Relaxed point defects in WS2 (P63/mmc)

Each is one defect in a periodic cell, named by the atoms that it adds and removes. Nearby atoms may have rearranged, and its site needn't be the most stable one. Unless it was free, the lattice is the bulk crystal's, which may come from another functional.

N in place of one S atom (NS75W38, charge -1), loosely relaxed in r2SCAN+rVV10:
114
Lattice="-11.0948 -8.2358 0 -12.6798 5.4905 0 -6.3399 0 -12.4916" pbc="T T T"
S -15.849 -7.321 -10.935
S -23.774 -4.574 -10.928
S -20.604 -4.577 -10.932
S -17.435 -4.576 -10.935
S -14.265 -4.577 -10.933
S -25.36 -1.831 -10.932
S -22.19 -1.832 -10.932
S -19.019 -1.832 -10.933
S -15.849 -1.832 -10.932
S -12.68 -1.831 -10.932
S -9.51 -1.83 -10.933
S -23.775 0.914 -10.933
S -20.604 0.914 -10.934
S -17.434 0.915 -10.933
S -14.266 0.914 -10.928
S -11.092 0.914 -10.928
S -7.926 0.915 -10.934
S -19.02 3.661 -10.933
S -15.85 3.66 -10.932
W -17.434 -6.406 -9.374
W -14.266 -6.406 -9.37
W -25.359 -3.66 -9.368
W -22.187 -3.661 -9.368
W -19.017 -3.662 -9.37
W -15.85 -3.662 -9.37
W -12.68 -3.661 -9.371
W -23.774 -0.915 -9.371
W -20.603 -0.915 -9.371
W -17.434 -0.915 -9.371
W -14.264 -0.916 -9.369
W -11.094 -0.916 -9.369
W -7.924 -0.913 -9.37
W -22.189 1.83 -9.372
W -19.019 1.832 -9.371
W -15.85 1.832 -9.368
W -12.678 1.83 -9.369
W -9.506 1.83 -9.368
W -17.434 4.578 -9.37
S -15.854 -7.318 -7.806
S -20.602 -4.576 -7.807
S -17.434 -4.581 -7.806
S -14.266 -4.577 -7.808
S -11.094 -4.576 -7.809
S -25.36 -1.829 -7.808
S -22.189 -1.83 -7.808
S -19.019 -1.832 -7.809
S -15.851 -1.832 -7.808
S -12.68 -1.832 -7.808
S -9.508 -1.831 -7.808
S -20.604 0.915 -7.81
S -17.436 0.915 -7.808
S -14.265 0.914 -7.807
S -11.093 0.914 -7.807
S -7.92 0.917 -7.806
S -19.019 3.661 -7.808
S -15.851 3.662 -7.807
S -12.679 3.66 -7.807
S -14.314 -6.412 -4.698
S -11.101 -6.404 -4.712
S -22.177 -3.664 -4.709
S -18.985 -3.698 -4.697
S -15.881 -3.699 -4.697
S -12.688 -3.665 -4.709
S -9.504 -3.652 -4.712
S -20.599 -0.92 -4.712
S -17.434 -0.916 -4.709
S -14.27 -0.921 -4.714
S -11.09 -0.914 -4.71
S -7.905 -0.864 -4.698
S -4.771 -0.864 -4.698
S -19.018 1.845 -4.708
S -15.851 1.841 -4.713
S -12.669 1.829 -4.713
S -9.456 1.823 -4.698
S -14.265 4.58 -4.71
N -17.434 -6.403 -4.184
W -11.095 -4.572 -3.151
W -7.921 -4.573 -3.151
W -22.189 -1.832 -3.151
W -12.684 -1.834 -3.151
W -17.435 0.924 -3.15
W -14.264 0.916 -3.153
W -12.672 3.659 -3.151
W -12.684 -7.324 -3.148
W -17.435 -4.673 -3.112
W -20.591 -4.583 -3.142
W -14.274 -4.581 -3.142
W -19.013 -1.831 -3.148
W -15.857 -1.831 -3.148
W -9.509 -1.822 -3.147
W -6.339 -1.814 -3.142
W -11.087 0.91 -3.149
W -7.834 0.968 -3.112
W -4.841 0.966 -3.113
W -15.846 3.671 -3.148
S -14.273 -6.412 -1.585
S -11.095 -6.403 -1.59
S -22.183 -3.66 -1.588
S -19.005 -3.662 -1.584
S -15.859 -3.663 -1.584
S -12.681 -3.661 -1.588
S -9.505 -3.656 -1.589
S -6.339 -3.653 -1.587
S -20.602 -0.915 -1.59
S -17.433 -0.909 -1.589
S -14.266 -0.915 -1.589
S -11.096 -0.916 -1.589
S -7.926 -0.899 -1.585
S -4.749 -0.899 -1.585
S -15.847 1.837 -1.59
S -12.674 1.829 -1.59
S -9.498 1.822 -1.585
S -14.258 4.576 -1.589
S -6.338 1.832 -1.428

N in place of one S atom (NS75W38, atomic moments summing to 0.9 μB), loosely relaxed in r2SCAN+rVV10:
114
Lattice="-11.0948 -8.2358 0 -12.6798 5.4905 0 -6.3399 0 -12.4916" pbc="T T T"
S -15.849 -7.321 -10.937
S -23.775 -4.573 -10.929
S -20.604 -4.576 -10.933
S -17.435 -4.575 -10.937
S -14.266 -4.576 -10.935
S -25.361 -1.831 -10.934
S -22.19 -1.831 -10.934
S -19.02 -1.831 -10.935
S -15.85 -1.831 -10.934
S -12.68 -1.83 -10.934
S -9.51 -1.829 -10.935
S -23.775 0.915 -10.935
S -20.605 0.915 -10.936
S -17.435 0.916 -10.934
S -14.267 0.915 -10.93
S -11.092 0.914 -10.929
S -7.927 0.915 -10.936
S -19.021 3.661 -10.935
S -15.85 3.661 -10.933
W -17.434 -6.405 -9.377
W -14.266 -6.406 -9.372
W -25.36 -3.659 -9.369
W -22.187 -3.66 -9.369
W -19.018 -3.661 -9.372
W -15.851 -3.661 -9.372
W -12.68 -3.66 -9.373
W -23.774 -0.915 -9.373
W -20.604 -0.915 -9.373
W -17.434 -0.915 -9.372
W -14.265 -0.915 -9.371
W -11.094 -0.915 -9.371
W -7.924 -0.913 -9.372
W -22.189 1.831 -9.374
W -19.02 1.832 -9.373
W -15.85 1.832 -9.37
W -12.679 1.831 -9.371
W -9.507 1.831 -9.369
W -17.435 4.578 -9.372
S -15.855 -7.318 -7.81
S -20.603 -4.576 -7.809
S -17.435 -4.581 -7.81
S -14.266 -4.576 -7.811
S -11.095 -4.575 -7.813
S -25.361 -1.829 -7.811
S -22.19 -1.829 -7.811
S -19.02 -1.832 -7.811
S -15.851 -1.832 -7.811
S -12.68 -1.831 -7.811
S -9.509 -1.83 -7.811
S -20.605 0.915 -7.812
S -17.436 0.915 -7.811
S -14.265 0.915 -7.81
S -11.094 0.915 -7.81
S -7.92 0.917 -7.809
S -19.02 3.662 -7.811
S -15.852 3.662 -7.81
S -12.68 3.661 -7.81
S -14.311 -6.407 -4.699
S -11.101 -6.402 -4.716
S -22.185 -3.661 -4.716
S -18.991 -3.699 -4.699
S -15.875 -3.699 -4.699
S -12.683 -3.661 -4.716
S -9.503 -3.653 -4.717
S -20.601 -0.921 -4.716
S -17.433 -0.924 -4.714
S -14.266 -0.921 -4.718
S -11.086 -0.91 -4.715
S -7.903 -0.871 -4.701
S -4.774 -0.871 -4.7
S -19.017 1.835 -4.716
S -15.852 1.836 -4.717
S -12.673 1.833 -4.718
S -9.463 1.828 -4.7
S -14.271 4.583 -4.714
N -6.342 1.83 -4.149
W -12.688 -7.317 -3.155
W -11.095 -4.571 -3.158
W -7.921 -4.575 -3.158
W -22.191 -1.832 -3.158
W -19.018 -1.838 -3.155
W -15.851 -1.837 -3.154
W -12.678 -1.831 -3.157
W -9.504 -1.825 -3.155
W -17.436 0.914 -3.158
W -14.264 0.915 -3.16
W -11.089 0.917 -3.156
W -15.855 3.666 -3.156
W -12.68 3.664 -3.158
W -17.435 -4.664 -3.116
W -20.601 -4.578 -3.15
W -14.268 -4.577 -3.148
W -6.34 -1.825 -3.15
W -7.843 0.963 -3.12
W -4.834 0.961 -3.118
S -14.271 -6.407 -1.592
S -11.096 -6.401 -1.599
S -22.191 -3.658 -1.594
S -19.012 -3.663 -1.592
S -15.854 -3.663 -1.591
S -12.675 -3.657 -1.593
S -9.504 -3.658 -1.597
S -6.338 -3.661 -1.594
S -20.604 -0.917 -1.599
S -17.433 -0.917 -1.599
S -14.263 -0.915 -1.598
S -11.091 -0.912 -1.598
S -7.924 -0.905 -1.594
S -4.754 -0.906 -1.593
S -15.849 1.832 -1.6
S -12.678 1.833 -1.599
S -9.502 1.827 -1.595
S -14.266 4.579 -1.599
S -6.34 1.832 -1.432

Ti in place of one W atom (S76TiW37), loosely relaxed in r2SCAN+rVV10:
114
Lattice="-11.0948 -8.2358 0 -12.6798 5.4905 0 -6.3399 0 -12.4916" pbc="T T T"
S -15.824 -7.33 -10.912
S -23.753 -4.581 -10.934
S -20.585 -4.581 -10.928
S -14.275 -4.583 -10.926
S -17.431 -4.548 -10.911
S -25.333 -1.842 -10.931
S -22.174 -1.833 -10.932
S -19.018 -1.801 -10.931
S -15.849 -1.805 -10.932
S -12.692 -1.84 -10.936
S -9.529 -1.841 -10.933
S -23.781 0.908 -10.933
S -20.605 0.93 -10.932
S -17.435 0.936 -10.933
S -14.261 0.916 -10.937
S -11.109 0.902 -10.933
S -7.94 0.906 -10.912
S -19.017 3.679 -10.928
S -15.826 3.654 -10.931
Ti -17.432 -6.407 -9.373
W -14.231 -6.422 -9.373
W -25.333 -3.671 -9.374
W -22.163 -3.667 -9.374
W -12.69 -3.669 -9.373
W -19.011 -3.622 -9.374
W -15.847 -3.626 -9.373
W -23.755 -0.919 -9.373
W -20.604 -0.893 -9.374
W -17.43 -0.888 -9.374
W -14.26 -0.905 -9.374
W -11.111 -0.926 -9.374
W -7.951 -0.927 -9.375
W -22.2 1.824 -9.374
W -15.839 1.829 -9.374
W -12.681 1.829 -9.375
W -9.53 1.815 -9.375
W -19.018 1.856 -9.374
W -17.404 4.566 -9.374
S -15.826 -7.33 -7.835
S -20.586 -4.582 -7.82
S -14.274 -4.583 -7.82
S -11.101 -4.582 -7.814
S -17.432 -4.549 -7.836
S -25.333 -1.842 -7.816
S -22.174 -1.833 -7.816
S -19.018 -1.801 -7.816
S -15.85 -1.806 -7.815
S -12.692 -1.84 -7.812
S -9.53 -1.842 -7.815
S -20.605 0.931 -7.816
S -17.435 0.936 -7.814
S -14.261 0.916 -7.811
S -11.11 0.902 -7.816
S -7.942 0.904 -7.837
S -19.019 3.679 -7.82
S -15.826 3.654 -7.817
S -12.658 3.654 -7.814
S -17.433 -6.404 -4.687
S -14.264 -6.405 -4.687
S -11.094 -6.404 -4.685
S -22.188 -3.658 -4.685
S -19.018 -3.66 -4.686
S -15.849 -3.661 -4.686
S -12.679 -3.66 -4.685
S -9.509 -3.659 -4.685
S -20.604 -0.913 -4.685
S -17.433 -0.915 -4.686
S -14.263 -0.914 -4.685
S -11.093 -0.913 -4.684
S -7.923 -0.912 -4.687
S -4.753 -0.912 -4.687
S -19.018 1.833 -4.686
S -15.848 1.832 -4.685
S -12.678 1.832 -4.684
S -9.508 1.832 -4.686
S -14.264 4.578 -4.685
W -12.68 -7.319 -3.124
W -20.606 -4.574 -3.124
W -17.435 -4.576 -3.124
W -14.265 -4.576 -3.123
W -11.095 -4.575 -3.123
W -7.925 -4.575 -3.124
W -22.191 -1.828 -3.124
W -19.021 -1.83 -3.125
W -15.85 -1.832 -3.124
W -12.68 -1.831 -3.123
W -9.509 -1.83 -3.124
W -6.339 -1.829 -3.125
W -17.435 0.915 -3.125
W -14.265 0.915 -3.123
W -11.095 0.916 -3.123
W -7.925 0.917 -3.124
W -4.755 0.916 -3.124
W -15.85 3.662 -3.124
W -12.68 3.662 -3.123
S -14.264 -6.405 -1.561
S -11.095 -6.405 -1.561
S -22.19 -3.658 -1.561
S -19.02 -3.659 -1.562
S -15.849 -3.661 -1.562
S -12.679 -3.661 -1.561
S -9.51 -3.66 -1.561
S -6.34 -3.66 -1.563
S -20.605 -0.914 -1.561
S -17.435 -0.915 -1.564
S -14.265 -0.915 -1.562
S -11.095 -0.915 -1.562
S -7.924 -0.914 -1.563
S -4.754 -0.914 -1.563
S -15.85 1.831 -1.563
S -12.68 1.832 -1.562
S -9.509 1.832 -1.563
S -6.339 1.831 -1.562
S -14.265 4.578 -1.561

Ti in place of one W atom (S76TiW37, charge -2), relaxed in r2SCAN+rVV10:
114
Lattice="-11.0948 -8.2358 0 -12.6798 5.4905 0 -6.3399 0 -12.4916" pbc="T T T"
S -15.842 -7.316 -10.915
S -23.767 -4.569 -10.919
S -20.598 -4.568 -10.916
S -17.436 -4.555 -10.916
S -14.271 -4.569 -10.916
S -25.352 -1.825 -10.922
S -22.183 -1.821 -10.918
S -19.019 -1.81 -10.921
S -15.852 -1.812 -10.923
S -12.687 -1.824 -10.919
S -9.519 -1.823 -10.922
S -23.78 0.921 -10.919
S -20.607 0.933 -10.918
S -17.434 0.934 -10.918
S -14.264 0.926 -10.921
S -11.1 0.92 -10.923
S -7.933 0.92 -10.917
S -19.021 3.678 -10.916
S -15.841 3.669 -10.922
Ti -17.437 -6.397 -9.36
W -14.25 -6.4 -9.359
W -25.349 -3.653 -9.358
W -22.182 -3.651 -9.358
W -12.685 -3.653 -9.358
W -19.022 -3.634 -9.358
W -15.847 -3.635 -9.359
W -23.769 -0.91 -9.358
W -20.601 -0.894 -9.358
W -17.433 -0.895 -9.358
W -14.269 -0.9 -9.358
W -11.103 -0.909 -9.358
W -7.938 -0.915 -9.359
W -22.199 1.841 -9.358
W -19.019 1.849 -9.358
W -15.842 1.844 -9.358
W -12.679 1.836 -9.358
W -9.522 1.836 -9.358
W -17.422 4.576 -9.359
S -15.842 -7.315 -7.803
S -20.598 -4.568 -7.8
S -17.435 -4.556 -7.802
S -14.271 -4.569 -7.801
S -11.1 -4.569 -7.798
S -25.352 -1.825 -7.796
S -22.183 -1.82 -7.798
S -19.019 -1.81 -7.795
S -15.852 -1.812 -7.794
S -12.686 -1.823 -7.797
S -9.519 -1.823 -7.795
S -20.607 0.933 -7.798
S -17.434 0.934 -7.798
S -14.264 0.926 -7.795
S -11.1 0.92 -7.794
S -7.933 0.92 -7.801
S -19.02 3.679 -7.801
S -15.841 3.67 -7.795
S -12.672 3.668 -7.798
S -17.434 -6.404 -4.687
S -14.264 -6.404 -4.685
S -11.095 -6.404 -4.682
S -22.19 -3.658 -4.683
S -19.02 -3.659 -4.685
S -15.85 -3.66 -4.685
S -12.679 -3.659 -4.683
S -9.51 -3.659 -4.682
S -20.606 -0.914 -4.682
S -17.435 -0.914 -4.683
S -14.264 -0.914 -4.683
S -11.094 -0.914 -4.683
S -7.925 -0.914 -4.685
S -4.755 -0.912 -4.685
S -19.02 1.832 -4.683
S -15.85 1.832 -4.683
S -12.679 1.833 -4.683
S -9.509 1.833 -4.685
S -14.265 4.578 -4.683
W -12.681 -7.318 -3.119
W -20.606 -4.574 -3.12
W -17.436 -4.575 -3.123
W -14.265 -4.575 -3.12
W -11.095 -4.574 -3.118
W -7.925 -4.575 -3.12
W -22.191 -1.829 -3.118
W -19.021 -1.83 -3.12
W -15.851 -1.83 -3.121
W -12.68 -1.83 -3.12
W -9.509 -1.829 -3.12
W -6.34 -1.828 -3.121
W -17.436 0.916 -3.12
W -14.265 0.916 -3.12
W -11.095 0.916 -3.121
W -7.925 0.916 -3.123
W -4.755 0.917 -3.122
W -15.85 3.663 -3.12
W -12.68 3.662 -3.119
S -14.264 -6.403 -1.556
S -11.095 -6.404 -1.554
S -22.189 -3.658 -1.555
S -19.019 -3.659 -1.558
S -15.85 -3.659 -1.558
S -12.68 -3.659 -1.555
S -9.509 -3.659 -1.555
S -6.34 -3.658 -1.557
S -20.605 -0.913 -1.555
S -17.435 -0.914 -1.558
S -14.265 -0.914 -1.558
S -11.094 -0.913 -1.557
S -7.924 -0.913 -1.558
S -4.754 -0.912 -1.558
S -15.849 1.833 -1.558
S -12.679 1.832 -1.557
S -9.509 1.832 -1.559
S -6.339 1.832 -1.559
S -14.264 4.578 -1.555

Ti in place of one W atom (S76TiW37, charge -1, atomic moments summing to 0.9 μB), relaxed in r2SCAN+rVV10:
114
Lattice="-11.0948 -8.2358 0 -12.6798 5.4905 0 -6.3399 0 -12.4916" pbc="T T T"
S -15.828 -7.329 -10.916
S -23.757 -4.58 -10.932
S -20.59 -4.58 -10.927
S -17.432 -4.552 -10.915
S -14.272 -4.581 -10.926
S -25.339 -1.84 -10.931
S -22.177 -1.832 -10.93
S -19.017 -1.808 -10.931
S -15.849 -1.811 -10.932
S -12.689 -1.838 -10.933
S -9.525 -1.839 -10.932
S -23.78 0.909 -10.931
S -20.605 0.927 -10.931
S -17.434 0.931 -10.931
S -14.262 0.916 -10.935
S -11.105 0.905 -10.932
S -7.939 0.906 -10.916
S -19.018 3.674 -10.927
S -15.831 3.655 -10.931
Ti -17.433 -6.407 -9.371
W -14.236 -6.417 -9.371
W -25.338 -3.668 -9.371
W -22.17 -3.664 -9.371
W -12.686 -3.666 -9.371
W -19.016 -3.63 -9.371
W -15.845 -3.632 -9.371
W -23.759 -0.919 -9.371
W -20.601 -0.898 -9.371
W -17.431 -0.895 -9.371
W -14.262 -0.907 -9.371
W -11.107 -0.923 -9.371
W -7.945 -0.927 -9.371
W -22.198 1.827 -9.371
W -19.018 1.848 -9.371
W -15.839 1.831 -9.371
W -12.679 1.827 -9.371
W -9.528 1.819 -9.371
W -17.41 4.565 -9.371
S -15.828 -7.329 -7.826
S -20.59 -4.58 -7.815
S -17.432 -4.552 -7.826
S -14.272 -4.581 -7.815
S -11.099 -4.581 -7.811
S -25.338 -1.839 -7.811
S -22.177 -1.832 -7.812
S -19.017 -1.807 -7.81
S -15.849 -1.811 -7.809
S -12.688 -1.837 -7.809
S -9.525 -1.838 -7.81
S -20.605 0.928 -7.811
S -17.434 0.931 -7.811
S -14.261 0.916 -7.808
S -11.106 0.905 -7.81
S -7.939 0.906 -7.826
S -19.018 3.675 -7.815
S -15.831 3.656 -7.811
S -12.663 3.656 -7.81
S -17.434 -6.405 -4.688
S -14.264 -6.405 -4.687
S -11.095 -6.404 -4.685
S -22.189 -3.658 -4.685
S -19.019 -3.66 -4.687
S -15.85 -3.661 -4.687
S -12.679 -3.66 -4.685
S -9.509 -3.659 -4.685
S -20.605 -0.914 -4.685
S -17.434 -0.915 -4.686
S -14.264 -0.914 -4.685
S -11.094 -0.914 -4.685
S -7.924 -0.913 -4.687
S -4.754 -0.913 -4.687
S -19.019 1.832 -4.686
S -15.849 1.832 -4.685
S -12.679 1.832 -4.685
S -9.509 1.832 -4.687
S -14.264 4.578 -4.686
W -12.68 -7.319 -3.123
W -20.606 -4.574 -3.124
W -17.435 -4.575 -3.124
W -14.265 -4.576 -3.123
W -11.095 -4.575 -3.122
W -7.925 -4.575 -3.123
W -22.191 -1.829 -3.122
W -19.021 -1.83 -3.124
W -15.85 -1.831 -3.124
W -12.68 -1.831 -3.123
W -9.509 -1.83 -3.123
W -6.339 -1.829 -3.124
W -17.435 0.915 -3.124
W -14.265 0.915 -3.123
W -11.095 0.916 -3.123
W -7.925 0.916 -3.125
W -4.755 0.916 -3.124
W -15.85 3.662 -3.123
W -12.68 3.662 -3.123
S -14.264 -6.405 -1.559
S -11.094 -6.404 -1.559
S -22.189 -3.658 -1.559
S -19.019 -3.659 -1.561
S -15.849 -3.66 -1.561
S -12.679 -3.66 -1.559
S -9.509 -3.66 -1.56
S -6.339 -3.659 -1.561
S -20.605 -0.914 -1.56
S -17.435 -0.914 -1.562
S -14.265 -0.915 -1.561
S -11.094 -0.914 -1.561
S -7.924 -0.914 -1.562
S -4.754 -0.913 -1.561
S -15.849 1.832 -1.562
S -12.679 1.832 -1.561
S -9.509 1.832 -1.562
S -6.339 1.831 -1.562
S -14.264 4.578 -1.56
